Relaxed structures: R-3m CuFeO2(01-12) on C2/m Ga2O3(100)

1 cell of CuFeO2(01-12) on 2 of Ga2O3(100), with [2-1-10] along [010]; the film is strained by +1.3% and −3.2% in the plane and +2.5% along its normal. The learned potential PET-MAD placed the film on the substrate, for up to three pairs of terminations. DFT then relaxed up to 6 Å on each side of the interface, with the rest of the substrate held and the rest of the film rigid, and the same atoms of each slab alone.

The interface (18 Cu, 18 Fe, 32 Ga and 84 O atoms), relaxed in r2SCAN+rVV10:
152
Lattice="3.0397 0 0 0 11.6139 0 0 0 60.48" pbc="T T F"
O 1.518 1.219 7.907
O 1.52 4.522 7.925
O 1.518 7.026 7.907
O 1.52 10.329 7.925
Ga 3.038 5.777 8.184
Ga 3.038 11.584 8.184
Ga 1.519 2.866 8.784
Ga 1.519 8.673 8.784
O 3.039 2.855 9.846
O 3.039 8.661 9.846
O 0 5.8 10.074
O 0 11.607 10.074
Ga 1.52 5.769 11.089
Ga 1.52 11.575 11.089
Ga 3.038 2.958 11.795
Ga 3.038 8.765 11.795
O 1.518 4.153 11.93
O 1.518 9.96 11.93
O 1.519 1.573 11.999
O 1.519 7.38 11.999
O 0 2.749 13.818
O 0 8.556 13.818
O 0 0.141 13.906
O 0 5.948 13.906
Ga 1.52 1.353 13.986
Ga 1.52 7.16 13.986
Ga 0 4.341 14.794
Ga 0 10.148 14.794
O 1.52 4.299 15.833
O 1.52 10.106 15.833
O 1.52 1.485 15.917
O 1.52 7.292 15.917
Ga 0 1.442 16.955
Ga 0 7.249 16.955
Ga 1.52 4.431 17.763
O 0 5.643 17.843
Ga 1.52 10.237 17.763
O 0 11.45 17.843
O 0 3.035 17.931
O 0 8.842 17.931
O 1.52 1.599 19.848
O 1.52 4.206 19.76
O 1.52 7.406 19.848
O 1.52 10.013 19.76
Ga 0 2.811 19.928
Ga 0 8.618 19.928
Ga 1.52 5.799 20.735
Ga 1.52 11.606 20.735
O 0 5.756 21.774
O 0 11.563 21.774
O 0 2.942 21.858
O 0 8.749 21.858
Ga 1.52 2.9 22.897
Ga 1.52 8.707 22.897
Ga 0 0.081 23.705
Ga 0 5.888 23.705
O 1.52 1.293 23.785
O 1.52 7.1 23.785
O 1.52 4.492 23.872
O 1.52 10.299 23.872
O 0 3.041 25.736
O 0 5.656 25.697
O 0 8.848 25.737
O 0 11.463 25.697
Ga 1.52 4.244 25.84
Ga 1.52 10.051 25.84
Ga 0.001 1.449 26.642
Ga 0.001 7.256 26.642
O 1.52 1.461 27.678
O 1.52 7.268 27.678
O 1.52 4.325 27.755
O 1.52 10.132 27.755
Ga 0.001 4.32 28.782
Ga 0.001 10.127 28.782
Ga 1.521 1.344 29.596
Ga 1.521 7.151 29.596
O 0.001 0.122 29.652
O 0.001 5.929 29.651
O 0.001 2.785 29.821
O 0.001 8.592 29.821
O 1.521 1.468 31.537
O 1.521 7.275 31.537
Fe 0.001 2.681 31.949
Fe 0.001 8.488 31.95
Cu 1.521 5.615 32.252
Cu 1.521 11.422 32.252
O 1.521 3.854 32.54
O 1.521 9.662 32.54
O 0.001 2.101 33.918
O 0.001 7.908 33.918
Cu 0.001 0.381 34.469
Fe 1.521 3.282 34.508
Cu 0.001 6.188 34.469
Fe 1.521 9.089 34.508
O 0.001 4.493 35.089
O 0.001 10.3 35.089
O 1.521 2.722 36.452
O 1.521 8.529 36.452
Cu 1.521 1.038 37.042
Fe 0.001 3.941 37.043
Cu 1.521 6.845 37.042
Fe 0.001 9.748 37.043
O 1.521 5.059 37.56
O 1.521 10.866 37.56
O 0.001 3.551 39.076
O 0.001 9.358 39.076
Cu 0.002 1.764 39.592
Fe 1.521 4.667 39.592
Cu 0.002 7.571 39.592
Fe 1.521 10.474 39.592
O 0.002 5.786 40.109
O 0.002 11.593 40.109
O 1.521 4.277 41.625
O 1.521 10.084 41.625
Cu 1.521 2.491 42.142
Fe 0.001 5.394 42.142
Cu 1.521 8.298 42.142
Fe 0.001 11.201 42.142
O 1.521 0.705 42.659
O 1.521 6.512 42.659
O 0.001 5.004 44.175
O 0.001 10.811 44.175
Fe 1.521 0.314 44.692
Cu 0.002 3.218 44.691
Fe 1.521 6.121 44.692
Cu 0.002 9.025 44.691
O 0.002 1.432 45.209
O 0.002 7.239 45.209
O 1.521 5.731 46.725
O 1.521 11.538 46.725
Fe 0.001 1.04 47.241
Cu 1.521 3.945 47.241
Fe 0.001 6.847 47.241
Cu 1.521 9.751 47.241
O 1.521 2.159 47.758
O 1.521 7.966 47.758
O 0.001 0.524 49.153
O 0.001 6.331 49.153
Cu 0.003 4.582 49.648
Cu 0.003 10.389 49.648
Fe 1.52 1.65 49.718
Fe 1.52 7.457 49.718
O 0.002 2.842 50.19
O 0.002 8.649 50.189
O 1.522 1.224 51.671
O 1.522 7.03 51.671
Fe 3.038 2.558 52.099
Cu 1.522 5.243 52.123
Fe 3.038 8.365 52.099
Cu 1.521 11.051 52.123
O 1.518 3.506 52.735
O 1.518 9.313 52.735

The strained slab of R-3m CuFeO2(01-12) alone (18 Cu, 18 Fe and 36 O atoms), relaxed in r2SCAN+rVV10:
72
Lattice="3.0397 0 0 0 11.6139 0 0 0 34.56" pbc="T T F"
O 1.521 1.43 6.615
O 1.521 7.237 6.615
Fe 0.001 2.429 7.228
Fe 0.001 8.236 7.228
Cu 1.521 5.553 7.263
Cu 1.521 11.36 7.263
O 1.521 3.791 7.665
O 1.521 9.598 7.665
O 0.001 2.097 9.155
O 0.001 7.904 9.155
Fe 1.521 3.346 9.643
Fe 1.521 9.153 9.643
Cu 0.001 0.397 9.709
Cu 0.001 6.204 9.709
O 0.001 4.499 10.242
O 0.001 10.306 10.242
O 1.52 2.739 11.605
O 1.52 8.546 11.605
Cu 1.521 1.049 12.186
Fe 0 3.952 12.186
Cu 1.521 6.856 12.186
Fe 0 9.759 12.186
O 1.521 5.07 12.703
O 1.521 10.877 12.703
O 0 3.562 14.219
O 0 9.369 14.219
Cu 0.001 1.776 14.735
Fe 1.52 4.679 14.736
Cu 0.001 7.583 14.735
Fe 1.52 10.486 14.736
O 0.001 5.797 15.253
O 0.001 11.604 15.253
O 1.52 4.289 16.769
O 1.52 10.096 16.769
Cu 1.521 2.502 17.285
Fe 0 5.405 17.285
Cu 1.521 8.309 17.285
Fe 0 11.212 17.285
O 1.521 0.717 17.802
O 1.521 6.524 17.802
O 0 5.015 19.318
O 0 10.822 19.318
Fe 1.52 0.325 19.835
Cu 0.001 3.229 19.835
Fe 1.52 6.132 19.835
Cu 0.001 9.036 19.835
O 0.001 1.443 20.352
O 0.001 7.25 20.352
O 1.52 5.742 21.868
O 1.52 11.549 21.868
Fe 0 1.052 22.385
Cu 1.521 3.956 22.384
Fe 0 6.859 22.385
Cu 1.521 9.763 22.384
O 1.521 2.17 22.902
O 1.521 7.977 22.902
O 0 0.536 24.297
O 0 6.342 24.297
Cu 0.003 4.593 24.791
Cu 0.003 10.401 24.791
Fe 1.52 1.662 24.862
Fe 1.52 7.469 24.862
O 0.001 2.853 25.334
O 0.001 8.661 25.333
O 1.521 1.236 26.814
O 1.522 7.042 26.814
Fe 3.038 2.569 27.242
Fe 3.037 8.376 27.242
Cu 1.521 5.255 27.267
Cu 1.52 11.062 27.266
O 1.518 3.517 27.878
O 1.517 9.325 27.878
